Relaxed surfaces of VSi2 (P6422)

Miller indices refer to the conventional cell with roughly a = 4.5 Å, c = 6.3 Å. A slab's termination, or an adsorbate's site, needn't be the most stable one. Unless it was free, the lattice is the bulk crystal's, which may come from another functional.

A (0001) slab (12 Si and 6 V atoms, net moment 4 μB), relaxed in r2SCAN:
18
Lattice="4.5303 0 0 -2.2651 3.9233 0 0 0 25.1019" pbc="T T F"
Si -0.024 1.331 7.233
Si 2.29 2.592 7.233
V 2.265 0 7.316
Si 1.1 0.644 9.378
V -1.133 1.962 9.393
Si 1.165 3.28 9.378
Si 3.422 0.637 11.494
V 1.133 1.962 11.497
Si -1.157 3.286 11.494
V 2.265 0 13.605
Si 0.002 1.278 13.608
Si 2.263 2.645 13.608
Si 1.108 0.631 15.724
V -1.133 1.962 15.709
Si 1.158 3.292 15.724
V 1.133 1.962 17.786
Si 3.389 0.687 17.869
Si -1.124 3.236 17.869

A (11-21) slab (30 Si and 15 V atoms, net moment 1.8 μB), relaxed in r2SCAN:
45
Lattice="7.7802 0 0 3.8233 6.7759 0 0 0 23.8527" pbc="T T F"
Si 1.744 0.164 7.283
V 8.162 2.447 7.448
Si 6.83 4.671 7.391
Si 5.749 1.795 7.614
Si 4.403 4.34 7.595
V 10.971 6.494 7.734
Si 2.766 2.342 7.947
Si 9.23 4.675 7.901
V 4.071 0.076 8.087
Si 6.827 3.239 9.41
Si 8.207 0.959 9.517
V 5.558 5.501 9.491
V 4.438 2.631 9.727
Si 5.828 0.352 9.8
Si 3.137 4.926 9.753
V 9.24 3.117 10.135
Si 7.965 5.347 10.076
Si 2.77 0.867 10.171
V 6.859 1.723 11.59
Si 5.537 3.961 11.584
Si 4.215 6.25 11.577
Si 4.467 1.131 11.926
Si 3.171 3.35 11.926
V 9.622 5.626 11.926
Si 1.476 1.589 12.269
Si 7.912 3.865 12.275
V 6.599 6.114 12.263
Si 5.531 2.479 13.681
V 4.215 4.725 13.718
Si 6.856 0.156 13.777
V 3.174 1.894 14.126
Si 9.595 4.154 14.099
Si 8.3 6.338 14.053
Si 6.602 4.565 14.336
Si 1.471 0.111 14.443
V 7.904 2.328 14.362
V 5.58 0.957 15.766
Si 4.247 3.207 15.906
Si 10.643 5.5 15.952
V 8.203 4.878 16.118
Si 3.258 0.34 16.239
Si 1.703 2.763 16.258
V 5.328 5.336 16.404
Si 8.002 0.812 16.461
Si 6.647 3.027 16.57

A (10-11) slab (24 Si and 12 V atoms), relaxed in r2SCAN:
36
Lattice="4.5303 0 0 2.2651 7.4431 0 0 0 27.9232" pbc="T T F"
Si 3.326 2.605 7.387
Si 2.236 0.372 7.888
V 1.05 2.607 8.438
Si 5.803 5.04 8.387
V 2.265 7.194 8.965
V 3.442 4.312 9.527
Si 3.357 1.82 9.603
Si 4.529 6.468 9.976
Si 1.16 1.177 10.604
Si 1.171 3.654 10.656
Si 2.276 5.776 11.176
V 3.384 0.46 11.729
Si 3.381 2.978 11.747
V 4.534 5.105 12.291
V 1.139 2.268 12.852
Si 3.365 7.223 12.861
Si 2.264 4.431 13.383
Si 3.42 1.574 13.968
Si 5.685 6.555 13.955
Si 4.529 3.699 14.54
Si 1.1 0.907 15.062
V 3.404 5.861 15.071
V 2.269 3.025 15.633
V 3.384 0.226 16.194
Si 5.646 5.152 16.176
Si 4.542 2.354 16.747
Si 3.437 4.476 17.267
Si 3.425 6.953 17.319
Si 2.264 1.661 17.947
Si 5.623 6.31 18.32
V 1.177 3.818 18.396
V 4.531 0.936 18.958
Si 3.538 3.089 19.536
V 3.315 5.523 19.485
Si 2.236 0.315 20.035
Si 5.591 5.524 20.536

A (11-20) slab (60 Si and 30 V atoms, net moment 11.2 μB), relaxed in r2SCAN:
90
Lattice="7.8467 0 0 0 12.6503 0 0 0 25.8857" pbc="T T F"
Si 2.688 0.148 7.236
Si 5.159 12.502 7.236
V 0 0 7.347
Si 7.183 2.134 8.333
Si 0.663 10.517 8.333
Si 4.501 2.072 8.358
Si 0.559 4.217 8.443
Si 3.159 4.241 8.418
Si 4.688 8.41 8.418
Si 7.288 8.434 8.443
Si 3.346 10.579 8.358
V 1.915 2.118 8.506
V 5.795 4.175 8.521
V 2.052 8.475 8.521
V 5.932 10.532 8.506
Si 1.381 6.283 9.432
Si 6.466 6.367 9.432
Si 6.559 0.036 9.528
V 3.923 6.325 9.534
Si 1.287 12.615 9.528
V 3.923 0 9.578
Si 0.587 2.094 10.617
Si 7.174 4.222 10.636
Si 0.672 8.428 10.636
Si 7.26 10.556 10.617
Si 3.25 2.11 10.704
V 5.85 2.104 10.673
V 1.919 4.197 10.706
Si 4.509 4.202 10.713
Si 3.337 8.448 10.713
V 5.928 8.454 10.706
V 1.996 10.546 10.673
Si 4.596 10.54 10.704
V 0 6.325 11.749
V 0 0 11.829
Si 2.64 0.005 11.833
Si 2.643 6.327 11.769
Si 5.204 6.323 11.769
Si 5.207 12.645 11.833
V 1.933 2.113 12.946
Si 4.532 2.106 12.928
Si 3.258 4.221 12.927
V 5.857 4.212 12.94
V 1.99 8.438 12.94
Si 4.589 8.43 12.927
Si 3.314 10.544 12.928
V 5.913 10.538 12.946
Si 7.181 2.104 12.958
Si 0.609 4.219 12.958
Si 7.238 8.431 12.958
Si 0.666 10.546 12.958
Si 1.28 0.002 14.117
V 3.923 0 14.136
Si 1.284 6.331 14.052
V 3.923 6.325 14.056
Si 6.563 6.32 14.052
Si 6.566 12.648 14.117
Si 0.586 2.123 15.172
Si 3.251 2.103 15.25
V 5.842 2.129 15.179
V 1.927 4.221 15.213
Si 7.174 4.215 15.181
Si 0.673 8.435 15.181
V 5.92 8.429 15.213
V 2.005 10.522 15.179
Si 4.596 10.547 15.25
Si 7.26 10.527 15.172
Si 4.51 4.231 15.269
Si 3.336 8.419 15.269
V 0 6.325 16.307
V 0 0 16.352
Si 2.636 6.289 16.358
Si 5.211 6.361 16.358
Si 5.304 0.042 16.454
Si 2.543 12.608 16.454
Si 4.482 2.108 17.443
V 1.872 2.15 17.365
V 5.838 4.207 17.38
V 2.009 8.443 17.38
Si 3.365 10.542 17.443
V 5.975 10.5 17.365
Si 7.082 2.085 17.468
Si 0.577 4.253 17.527
Si 7.269 8.397 17.527
Si 0.765 10.566 17.468
Si 3.26 4.192 17.553
Si 4.587 8.459 17.553
V 3.923 6.325 18.539
Si 6.611 6.177 18.65
Si 1.235 6.473 18.65

A (21-31) slab (48 Si and 24 V atoms, net moment 2.7 μB), relaxed in r2SCAN with the first 27 atoms held:
72
Lattice="7.7802 0 0 1.1854 10.0086 0 0 0 25.9219" pbc="T T F"
V 6.592 7.419 10.919
V 6.856 2.98 11.159
Si 3.18 4.621 11.165
Si 7.895 5.227 11.423
Si 0.395 0.785 11.611
Si 4.467 2.468 11.635
Si 1.466 2.991 11.858
V 5.802 0.234 12.122
Si 2.899 8.562 12.151
V 2.769 0.799 12.362
V 4.218 6.368 12.603
Si 8.322 8.009 12.609
Si 5.257 8.615 12.867
Si 5.537 4.174 13.055
Si 1.829 5.856 13.078
Si 6.608 6.38 13.301
Si 6.856 1.942 13.595
V 3.164 3.623 13.565
V 7.911 4.187 13.806
V 1.581 9.756 14.047
Si 4.499 1.389 14.053
Si 1.434 1.995 14.311
Si 2.899 7.562 14.499
Si 6.971 9.244 14.522
Si 3.97 9.768 14.745
Si 4.218 5.33 15.038
V 8.306 7.011 15.009
Si 1.684 0.398 7.279
Si 5.886 2.172 7.441
V 7.119 0.127 7.837
Si 2.58 2.736 7.79
Si 4.18 8.365 7.901
V 4.009 0.69 8.105
Si 1.76 8.046 8.165
V 5.526 6.215 8.411
Si 6.572 8.49 8.357
Si 6.875 4.023 8.74
Si 3.171 5.598 8.732
Si 7.911 6.242 8.916
Si 0.413 1.79 9.207
V 4.511 3.458 9.249
V 1.465 4.019 9.507
Si 5.822 1.245 9.738
V 2.91 9.584 9.788
Si 2.749 1.81 10.03
Si 8.267 9.103 10.14
Si 4.193 7.387 10.191
Si 5.319 9.587 10.373
V 1.808 6.868 10.611
Si 5.543 5.172 10.725
V 5.288 7.556 15.218
V 5.54 3.14 15.494
Si 1.84 4.78 15.469
Si 6.602 5.388 15.748
Si 6.849 0.95 15.911
Si 3.139 2.677 15.947
Si 7.932 3.114 16.162
V 4.433 0.436 16.509
Si 1.597 8.668 16.563
V 1.449 0.943 16.66
V 2.937 6.492 16.854
Si 6.884 8.254 17.016
Si 4.013 8.673 17.157
Si 8.393 6.009 17.446
Si 4.204 4.354 17.517
Si 5.325 6.488 17.6
V 1.773 3.85 17.799
Si 5.575 2.15 17.904
V 6.67 4.298 17.999
V 6.889 0.012 18.253
Si 3.091 1.894 18.268
Si 0.277 2.121 18.654

A (21-30) slab (42 Si and 21 V atoms, net moment 6.1 μB), relaxed in r2SCAN with the first 24 atoms held:
63
Lattice="6.3252 0 0 0 11.986 0 0 0 25.2173" pbc="T T F"
V 0 4.709 10.746
V 2.108 10.702 10.746
Si 4.217 9.397 10.969
Si 0 2.109 11.246
Si 2.108 8.144 11.21
V 4.217 6.849 11.487
Si 0 11.589 11.729
Si 2.108 5.555 11.765
Si 4.217 4.302 12.006
V 2.108 2.996 12.229
V 0 8.989 12.229
Si 4.217 1.691 12.452
Si 2.108 0.438 12.693
Si 0 6.39 12.729
V 4.217 11.13 12.97
Si 0 3.884 13.212
Si 2.108 9.835 13.248
Si 4.217 8.582 13.489
V 0 1.284 13.712
V 2.108 7.277 13.712
Si 4.217 5.972 13.935
Si 2.108 4.719 14.176
Si 0 10.671 14.212
V 4.217 3.425 14.453
Si 0.123 10.456 7.434
V 2.07 2.046 7.912
V 0.027 8.063 7.889
Si 4.289 0.966 8.036
Si 0.031 5.509 8.262
Si 2.194 11.511 8.28
Si 6.197 3.021 8.631
V 4.276 10.303 8.609
Si 2.156 8.948 8.698
Si 4.203 7.725 8.947
V 0.052 0.409 9.205
V 2.09 6.443 9.362
Si 4.219 5.15 9.482
Si 2.1 3.874 9.662
Si 0.032 9.768 9.8
V 4.216 2.569 10.043
Si 2.114 1.264 10.316
Si 6.302 7.291 10.251
Si 4.224 0.036 10.491
Si 0.01 8.186 14.649
Si 2.106 2.122 14.728
Si 4.228 0.883 14.97
V 2.12 11.577 15.14
V 0.006 5.603 15.231
Si 4.191 10.248 15.352
Si 2.115 8.992 15.723
Si 6.31 3.077 15.755
V 4.249 7.713 15.909
Si 2.198 6.365 16.198
Si 0.013 0.364 16.281
Si 4.284 5.047 16.469
V 2.192 3.826 16.566
V 6.288 9.862 16.655
Si 4.245 2.458 16.924
Si 0.192 7.492 16.994
Si 2.097 1.335 17.122
V 4.126 11.892 17.281
Si 1.956 10.846 17.64
Si 4.078 9.421 17.677
